Relaxed surfaces of W3VHg (P4/nmm)

Miller indices refer to the conventional cell with roughly a = 3.1 Å, c = 16.9 Å. A slab's termination, or an adsorbate's site, needn't be the most stable one. Unless it was free, the lattice is the bulk crystal's, which may come from another functional.

A (001) slab (2 Hg, 2 V and 6 W atoms, net moment 3 μB), relaxed in r2SCAN:
10
Lattice="3.17 0 0 0 3.17 0 0 0 29.1263" pbc="T T F"
Hg 0.792 0.792 7.357
V 2.377 2.377 9.167
W 0.792 0.792 10.613
W 2.377 2.377 12.196
W 0.792 0.792 13.772
W 2.377 2.377 15.354
W 0.792 0.792 16.93
W 2.377 2.377 18.513
V 0.792 0.792 19.959
Hg 2.377 2.377 21.769

A (110) slab (10 Hg, 10 V and 30 W atoms, net moment 18.3 μB), relaxed in r2SCAN:
50
Lattice="4.483 0 0 0 16.5192 0 0 0 23.7061" pbc="T T F"
Hg 0 7.087 6.945
Hg 2.242 9.432 6.945
V 2.242 5.283 7.385
V 0 11.237 7.385
W 0 0.772 7.455
W 2.242 2.334 7.479
W 0 3.841 7.46
W 2.242 12.678 7.46
W 0 14.185 7.479
W 2.242 15.747 7.455
Hg 2.242 7.242 9.502
Hg 0 9.278 9.502
W 2.242 0.789 9.625
W 0 2.368 9.623
W 2.242 3.959 9.63
V 0 5.383 9.569
V 2.242 11.136 9.569
W 0 12.561 9.63
W 2.242 14.151 9.623
W 0 15.73 9.625
W 0 0.793 11.853
W 2.242 2.385 11.853
W 0 3.993 11.853
V 2.242 5.412 11.853
Hg 0 7.214 11.853
Hg 2.242 9.305 11.853
V 0 11.107 11.853
W 2.242 12.526 11.853
W 0 14.134 11.853
W 2.242 15.727 11.853
W 2.242 0.789 14.081
W 0 2.368 14.083
W 2.242 3.959 14.076
V 0 5.383 14.137
V 2.242 11.136 14.137
W 0 12.561 14.076
W 2.242 14.151 14.083
W 0 15.73 14.081
Hg 2.242 7.242 14.204
Hg 0 9.278 14.204
W 2.242 2.334 16.227
W 0 3.841 16.246
W 2.242 12.678 16.246
W 0 14.185 16.227
W 0 0.772 16.251
V 2.242 5.283 16.321
V 0 11.237 16.321
W 2.242 15.747 16.251
Hg 0 7.087 16.761
Hg 2.242 9.432 16.761

A (102) slab (8 Hg, 8 V and 24 W atoms, net moment 11.4 μB), relaxed in r2SCAN:
40
Lattice="3.17 0 0 0 17.694 0 0 0 25.9913" pbc="T T F"
V 0.792 10.159 7.514
W 2.377 14.856 7.72
W 0.792 2.157 7.972
Hg 2.377 7.787 8.06
Hg 0.792 5.202 8.446
W 0.792 12.95 8.476
W 2.377 0.193 8.683
W 2.377 10.89 9.416
V 2.377 3.011 9.584
W 0.792 15.857 9.571
V 0.792 8.954 10.313
W 2.377 13.818 10.525
W 0.792 1.118 10.713
Hg 2.377 6.708 11.154
W 0.792 11.771 11.44
W 2.377 16.786 11.625
Hg 0.792 4.198 11.744
W 2.377 9.705 12.334
W 0.792 14.745 12.534
V 2.377 1.937 12.651
V 0.792 7.807 13.34
W 2.377 12.693 13.457
W 0.792 0.038 13.658
Hg 2.377 5.545 14.248
W 0.792 10.652 14.366
W 2.377 15.666 14.551
Hg 0.792 3.036 14.837
W 2.377 8.625 15.279
W 0.792 13.619 15.466
V 2.377 0.789 15.679
V 0.792 6.732 16.407
W 2.377 11.58 16.42
W 0.792 16.547 16.575
W 0.792 9.55 17.308
Hg 2.377 4.541 17.546
W 2.377 14.487 17.516
Hg 0.792 1.956 17.932
W 2.377 7.586 18.019
W 0.792 12.581 18.271
V 2.377 17.278 18.478

A (112) slab (10 Hg, 10 V and 30 W atoms, net moment 18.3 μB), relaxed in r2SCAN with the first 22 atoms held:
50
Lattice="4.483 0 0 0 17.1167 0 0 0 27.161" pbc="T T F"
W 2.242 13.713 11.211
W 0 15.236 11.624
Hg 0 6.946 11.697
W 2.242 16.76 12.037
V 2.242 8.699 12.172
W 0 1.172 12.452
W 0 10.074 12.545
V 2.242 2.546 12.825
W 2.242 11.602 12.96
Hg 0 4.3 13.301
W 0 13.126 13.374
W 2.242 14.649 13.787
Hg 2.242 6.359 13.86
W 0 16.173 14.201
V 0 8.112 14.336
W 2.242 0.585 14.616
W 2.242 9.487 14.709
V 0 1.959 14.989
W 0 11.015 15.124
Hg 2.242 3.713 15.464
W 2.242 12.539 15.537
W 0 14.062 15.95
Hg 0 8.469 7.265
V 2.242 10.029 7.94
W 0 11.396 8.351
W 2.242 12.831 8.738
W 0 14.332 9.12
Hg 2.242 7.53 9.467
W 2.242 15.809 9.528
W 0 0.185 9.956
V 0 9.325 10.022
W 2.242 1.644 10.345
W 2.242 10.686 10.413
Hg 2.242 4.799 10.477
V 0 3.033 10.668
W 0 12.216 10.812
W 2.242 15.559 16.35
V 2.242 7.626 16.493
Hg 0 5.86 16.684
W 0 17.089 16.748
W 0 9.015 16.816
V 2.242 1.334 17.139
W 2.242 10.474 17.205
W 0 11.967 17.633
Hg 0 3.129 17.694
W 2.242 13.443 18.041
W 0 14.944 18.423
W 2.242 16.38 18.81
V 0 0.63 19.221
Hg 2.242 2.19 19.896

A (111) slab (10 Hg, 10 V and 30 W atoms, net moment 18.4 μB), relaxed in r2SCAN:
50
Lattice="4.483 0 0 2.2415 16.6706 0 0 0 25.559" pbc="T T F"
Hg 4.483 8.997 7.293
V 2.242 10.737 7.667
W 4.483 12.145 7.919
W 2.242 13.628 8.133
W 4.483 15.172 8.321
W 4.483 0.032 8.533
Hg 4.483 6.169 8.521
W 2.242 1.572 8.772
W 4.483 3.069 8.944
V 2.242 4.494 9.086
Hg 2.242 8.314 9.376
V 4.483 10.317 9.832
W 2.242 11.714 10.048
W 4.483 13.29 10.256
W 2.242 14.853 10.47
W 4.483 16.414 10.684
W 4.483 1.309 10.9
W 2.242 2.888 11.125
V 4.483 4.302 11.258
Hg 2.242 6.129 11.44
Hg 4.483 8.122 11.719
V 2.242 9.914 12.007
W 4.483 11.355 12.238
W 2.242 12.946 12.456
W 4.483 14.53 12.672
W 2.242 16.098 12.887
W 2.242 1.012 13.103
W 4.483 2.603 13.321
V 2.242 4.044 13.552
Hg 4.483 5.836 13.84
Hg 2.242 7.829 14.119
V 4.483 9.656 14.301
W 2.242 11.07 14.434
W 4.483 12.649 14.659
W 2.242 14.214 14.875
W 4.483 15.775 15.089
W 4.483 0.668 15.303
W 2.242 2.244 15.511
V 4.483 3.641 15.727
Hg 2.242 5.644 16.183
V 2.242 9.464 16.473
W 4.483 10.889 16.615
W 2.242 12.387 16.787
Hg 4.483 7.789 17.038
W 4.483 13.926 17.026
W 2.242 15.457 17.238
W 2.242 0.33 17.426
W 4.483 1.813 17.64
V 2.242 3.221 17.892
Hg 4.483 4.961 18.266

A (113) slab (10 Hg, 10 V and 30 W atoms, net moment 18 μB), relaxed in r2SCAN with the first 24 atoms held:
50
Lattice="4.483 0 0 2.2415 17.8354 0 0 0 28.4685" pbc="T T F"
W 2.242 12.456 11.861
V 2.242 1.176 12.109
V 2.242 7.363 12.207
W 4.483 13.918 12.456
W 4.483 8.682 12.744
Hg 4.483 2.859 12.794
W 2.242 15.381 13.051
W 2.242 10.149 13.341
Hg 2.242 4.835 13.598
W 4.483 16.847 13.648
W 4.483 11.611 13.937
V 4.483 0.331 14.185
V 4.483 6.518 14.283
W 2.242 13.073 14.532
W 2.242 7.837 14.82
Hg 2.242 2.014 14.87
W 4.483 14.535 15.127
W 4.483 9.304 15.417
Hg 4.483 3.99 15.674
W 2.242 16.002 15.724
W 2.242 10.766 16.013
V 4.483 17.321 16.261
V 2.242 5.673 16.36
W 4.483 12.228 16.608
Hg 4.483 7.775 7.292
V 2.242 9.226 8.155
W 4.483 10.512 8.747
W 2.242 11.893 9.298
Hg 2.242 6.589 9.421
W 4.483 13.334 9.865
V 4.483 8.239 10.161
W 2.242 14.752 10.453
W 2.242 9.561 10.703
W 4.483 16.188 11.061
W 4.483 11.026 11.284
Hg 4.483 5.643 11.465
W 2.242 17.586 11.646
W 4.483 7.098 16.823
Hg 4.483 1.206 17.003
W 2.242 13.658 17.184
W 2.242 8.497 17.408
W 4.483 15.123 17.765
W 4.483 9.932 18.015
V 2.242 16.445 18.308
W 2.242 11.351 18.603
Hg 2.242 0.259 19.048
W 4.483 12.791 19.171
W 2.242 14.172 19.721
V 4.483 15.459 20.314
Hg 2.242 16.91 21.177

A (103) slab (8 Hg, 8 V and 24 W atoms, net moment 10.4 μB), relaxed in r2SCAN:
40
Lattice="3.17 0 0 0 19.061 0 0 0 28.2987" pbc="T T F"
W 2.377 9.612 7.58
V 0.792 7.836 8.042
Hg 2.377 5.449 8.402
W 2.377 12.468 9.186
W 0.792 10.363 9.573
W 2.377 8.162 10.159
W 2.377 15.177 10.704
V 0.792 6.04 10.767
W 0.792 13.07 11.148
Hg 0.792 0.967 11.178
Hg 2.377 3.616 11.175
V 2.377 17.64 11.7
W 2.377 10.879 11.766
W 0.792 8.705 12.27
W 0.792 15.783 12.75
W 2.377 6.504 12.818
W 2.377 13.626 13.343
V 0.792 4.451 13.48
W 0.792 11.464 13.867
Hg 0.792 18.6 14.072
Hg 2.377 2.125 14.227
W 2.377 9.26 14.431
V 2.377 16.274 14.818
W 0.792 7.099 14.955
W 2.377 4.942 15.549
W 0.792 14.221 15.481
W 2.377 12.019 16.029
W 0.792 9.846 16.533
V 0.792 3.085 16.599
Hg 2.377 0.696 17.121
Hg 0.792 17.108 17.123
W 2.377 7.654 17.151
V 2.377 14.684 17.531
W 0.792 5.548 17.595
W 0.792 12.563 18.139
W 2.377 10.361 18.726
W 0.792 8.257 19.113
Hg 0.792 15.276 19.897
V 2.377 12.888 20.256
W 0.792 11.113 20.719

A (103) slab (12 Hg, 12 V and 36 W atoms, net moment 18.8 μB), relaxed in r2SCAN:
60
Lattice="3.17 0 0 0 19.061 0 0 0 33.7933" pbc="T T F"
W 2.377 9.892 7.646
V 0.792 8.103 8.05
Hg 2.377 5.707 8.352
W 2.377 12.805 9.348
W 0.792 10.58 9.649
W 2.377 8.389 10.183
V 0.792 6.263 10.721
W 2.377 15.213 10.76
Hg 0.792 1.008 10.943
Hg 2.377 3.815 10.986
W 0.792 13.182 11.35
V 2.377 17.768 11.774
W 2.377 11.029 11.862
W 0.792 8.858 12.332
W 2.377 6.663 12.803
W 0.792 15.891 12.852
V 0.792 4.595 13.343
W 2.377 13.745 13.496
Hg 2.377 2.237 13.718
W 0.792 11.559 14.016
Hg 0.792 18.711 14.043
W 2.377 9.365 14.503
V 2.377 16.38 14.903
W 0.792 7.164 14.978
W 2.377 4.954 15.459
W 0.792 14.315 15.642
V 0.792 2.878 16.062
W 2.377 12.098 16.168
Hg 2.377 0.505 16.573
W 0.792 9.885 16.657
W 2.377 7.676 17.137
Hg 0.792 17.057 17.22
W 0.792 5.463 17.625
V 2.377 14.684 17.731
W 2.377 3.246 18.152
W 0.792 12.607 18.334
W 2.377 10.397 18.815
V 0.792 1.181 18.89
W 0.792 8.197 19.29
W 2.377 6.002 19.777
Hg 2.377 17.912 19.751
Hg 0.792 15.324 20.076
W 0.792 3.817 20.298
V 2.377 12.967 20.451
W 2.377 1.671 20.941
W 0.792 10.899 20.99
W 2.377 8.703 21.462
W 0.792 6.532 21.931
V 0.792 18.855 22.019
W 2.377 4.38 22.444
Hg 0.792 13.747 22.807
Hg 2.377 16.554 22.85
W 0.792 2.348 23.033
V 2.377 11.299 23.073
W 0.792 9.172 23.61
W 2.377 6.981 24.144
W 0.792 4.757 24.445
Hg 0.792 11.855 25.441
V 2.377 9.459 25.743
W 0.792 7.67 26.147

A (203) slab (14 Hg, 14 V and 42 W atoms, net moment 15.4 μB), relaxed in r2SCAN with the first 26 atoms held:
70
Lattice="3.17 0 0 0 34.3798 0 0 0 25.3299" pbc="T T F"
Hg 0.792 22.568 10.847
W 2.377 28.171 10.81
W 2.377 17.493 11.035
W 0.792 12.503 11.248
Hg 2.377 7.428 11.437
W 0.792 1.825 11.473
W 2.377 31.21 11.685
V 2.377 20.383 11.867
V 0.792 26.364 11.939
W 0.792 15.537 12.122
W 2.377 10.542 12.333
Hg 0.792 4.94 12.37
W 2.377 34.244 12.558
W 0.792 29.254 12.771
W 0.792 18.576 12.997
Hg 2.377 24.179 12.96
W 2.377 13.582 13.208
V 2.377 2.755 13.39
V 0.792 8.735 13.463
W 0.792 32.288 13.645
Hg 0.792 21.691 13.893
W 2.377 27.294 13.857
W 2.377 16.616 14.082
W 0.792 11.626 14.295
W 0.792 0.948 14.52
Hg 2.377 6.551 14.483
V 0.792 10.249 7.677
Hg 0.792 23.257 7.726
W 0.792 33.935 7.742
W 2.377 29.049 7.962
W 2.377 18.342 8.188
Hg 2.377 7.973 8.322
W 0.792 13.389 8.381
W 0.792 2.627 8.604
W 2.377 32.122 8.642
Hg 0.792 5.543 8.748
V 2.377 21.089 8.683
V 0.792 27.361 8.784
W 0.792 16.474 9.055
W 2.377 11.507 9.307
W 2.377 0.716 9.517
Hg 2.377 25.182 9.684
W 0.792 30.149 9.743
W 0.792 19.441 9.981
W 2.377 14.498 10.135
V 2.377 3.606 10.186
V 0.792 9.602 10.332
W 0.792 33.154 10.627
W 2.377 30.344 14.703
V 2.377 19.517 14.998
V 0.792 25.513 15.143
W 0.792 14.621 15.195
W 2.377 9.678 15.349
Hg 0.792 3.937 15.646
W 2.377 33.349 15.587
W 0.792 28.403 15.813
W 0.792 17.612 16.022
W 2.377 12.645 16.275
V 2.377 1.757 16.546
V 0.792 8.03 16.647
Hg 2.377 23.576 16.582
W 2.377 26.492 16.726
W 0.792 31.376 16.688
W 2.377 15.73 16.949
Hg 0.792 21.145 17.008
W 0.792 10.777 17.142
W 0.792 0.07 17.368
Hg 2.377 5.861 17.604
W 2.377 29.564 17.588
V 2.377 18.869 17.653

A (101) slab (8 Hg, 8 V and 24 W atoms, net moment 13 μB), relaxed in r2SCAN with the first 16 atoms held:
40
Lattice="3.17 0 0 0 16.8206 0 0 0 26.5978" pbc="T T F"
W 0.792 3.134 11.079
W 2.377 11.894 11.146
Hg 0.792 6.318 11.69
W 2.377 15 11.742
W 2.377 1.28 12.337
V 0.792 10.197 12.435
V 2.377 4.234 12.904
W 0.792 13.151 13.001
Hg 2.377 8.113 13.649
W 0.792 16.251 13.596
W 0.792 2.537 14.192
W 2.377 11.297 14.26
Hg 0.792 5.72 14.803
W 2.377 14.403 14.856
W 2.377 0.683 15.451
V 0.792 9.599 15.548
Hg 2.377 9.285 7.483
W 0.792 0.541 7.577
Hg 0.792 6.681 7.943
W 0.792 3.739 8.159
W 2.377 12.404 8.22
W 2.377 15.628 8.632
W 2.377 1.873 9.222
V 0.792 10.851 9.224
V 2.377 4.833 9.651
W 0.792 13.748 9.878
W 0.792 0.015 10.507
Hg 2.377 8.697 10.543
V 2.377 3.642 16.034
W 0.792 12.577 16.093
W 0.792 15.644 16.73
Hg 2.377 7.549 17.115
W 0.792 1.914 17.313
W 2.377 10.743 17.339
W 2.377 13.793 17.985
Hg 0.792 5.167 18.08
W 2.377 0.104 18.382
V 0.792 9.31 18.815
W 0.792 12.03 19.038
V 2.377 2.998 19.099

A (101) slab (8 Hg, 8 V and 24 W atoms, net moment 8.5 μB), relaxed in r2SCAN with the first 16 atoms held:
40
Lattice="3.17 0 0 0 16.8206 0 0 0 27.6625" pbc="T T F"
W 0.792 16.251 11.645
Hg 2.377 8.113 11.697
W 0.792 2.537 12.241
W 2.377 11.297 12.308
Hg 0.792 5.72 12.852
W 2.377 14.403 12.904
W 2.377 0.683 13.499
V 0.792 9.599 13.596
V 2.377 3.637 14.066
W 0.792 12.553 14.163
Hg 2.377 7.516 14.811
W 0.792 15.654 14.758
W 0.792 1.939 15.354
W 2.377 10.699 15.421
Hg 0.792 5.123 15.965
W 2.377 13.805 16.017
V 0.792 11.045 7.437
W 0.792 13.631 8.068
Hg 2.377 8.761 8.463
W 0.792 0.016 8.706
W 0.792 3.194 9.317
Hg 0.792 6.229 9.305
W 2.377 11.898 9.271
W 2.377 15.02 9.746
W 2.377 1.294 10.363
V 0.792 10.166 10.498
V 2.377 4.253 10.807
W 0.792 13.155 11.085
W 2.377 0.081 16.577
V 0.792 8.983 16.856
V 2.377 3.07 17.164
W 0.792 11.942 17.299
W 0.792 15.037 17.916
W 2.377 10.042 18.345
W 0.792 1.338 18.391
Hg 2.377 7.007 18.357
W 2.377 13.22 18.956
Hg 0.792 4.475 19.199
W 2.377 16.426 19.594
V 2.377 2.192 20.225

A (201) slab (14 Hg, 14 V and 42 W atoms, net moment 16.9 μB), relaxed in r2SCAN with the first 26 atoms held:
70
Lattice="3.17 0 0 0 33.1901 0 0 0 25.6335" pbc="T T F"
W 0.792 3.555 10.828
V 2.377 21.568 10.964
Hg 0.792 6.782 11.137
Hg 2.377 25.5 11.341
V 0.792 10.714 11.514
W 2.377 28.726 11.65
W 0.792 13.708 11.802
W 2.377 31.875 11.953
W 0.792 16.851 12.103
W 2.377 1.827 12.254
W 0.792 19.999 12.405
V 2.377 4.822 12.541
Hg 0.792 23.225 12.715
Hg 2.377 8.754 12.919
V 0.792 27.157 13.092
W 2.377 11.98 13.228
W 0.792 30.152 13.379
W 2.377 15.128 13.53
W 0.792 0.104 13.681
W 2.377 18.271 13.832
W 0.792 3.253 13.983
V 2.377 21.265 14.119
Hg 0.792 6.479 14.293
Hg 2.377 25.197 14.496
V 0.792 10.411 14.67
W 2.377 28.424 14.806
W 0.792 0.636 7.579
V 2.377 21.423 7.635
W 2.377 18.788 7.715
W 0.792 3.89 7.873
Hg 0.792 7.04 7.998
V 0.792 11.481 8.242
Hg 2.377 25.857 8.209
W 2.377 28.985 8.684
W 0.792 14.02 8.753
W 2.377 32.205 8.797
W 0.792 17.128 8.955
W 2.377 2.124 9.091
Hg 0.792 23.362 9.061
V 2.377 5.089 9.264
Hg 2.377 9.304 9.299
W 0.792 20.236 9.295
V 0.792 27.525 9.823
W 2.377 12.319 10.097
W 0.792 30.459 10.221
W 2.377 15.444 10.364
W 0.792 0.401 10.551
W 2.377 18.55 10.708
W 0.792 13.429 14.926
W 2.377 31.578 15.082
W 0.792 16.535 15.269
W 2.377 1.52 15.412
W 0.792 19.66 15.537
V 2.377 4.454 15.81
W 2.377 11.743 16.339
Hg 0.792 22.675 16.335
V 0.792 26.89 16.369
W 0.792 29.855 16.543
Hg 2.377 8.617 16.573
W 2.377 14.851 16.678
W 0.792 32.964 16.836
W 0.792 2.994 16.95
W 2.377 17.959 16.881
Hg 0.792 6.122 17.425
V 2.377 20.498 17.392
Hg 2.377 24.939 17.635
W 2.377 28.089 17.76
W 0.792 13.191 17.918
V 0.792 10.556 17.999
W 2.377 31.343 18.054
